Relaxed crystal structures

YNi4B (P6/mmm), relaxed in PBE:
{"group": "P6/mmm", "cell": {"a": 4.988, "c": 6.956}, "sites": [["Y", "1a", 0, 0, 0], ["Y", "1b", 0, 0, 0.5], ["Ni", "2c", "1/3", "2/3", 0], ["Ni", "6i", 0.5, 0, 0.2927], ["B", "2d", "1/3", "2/3", 0.5]]}

Y2Ni8B2H3 (P6mm), relaxed in PBE:
{"group": "P6mm", "cell": {"a": 5.109, "c": 7.113}, "sites": [["Y", "1a", 0, 0, 0.98], ["Y", "1a", 0, 0, 0.4766], ["Ni", "2b", "1/3", "2/3", 0.0025], ["Ni", "3c", 0.5, 0, 0.2902], ["Ni", "3c", 0.5, 0, 0.6759], ["B", "2b", "1/3", "2/3", 0.4847], ["H", "3c", 0.5, 0, 0.9092]]}
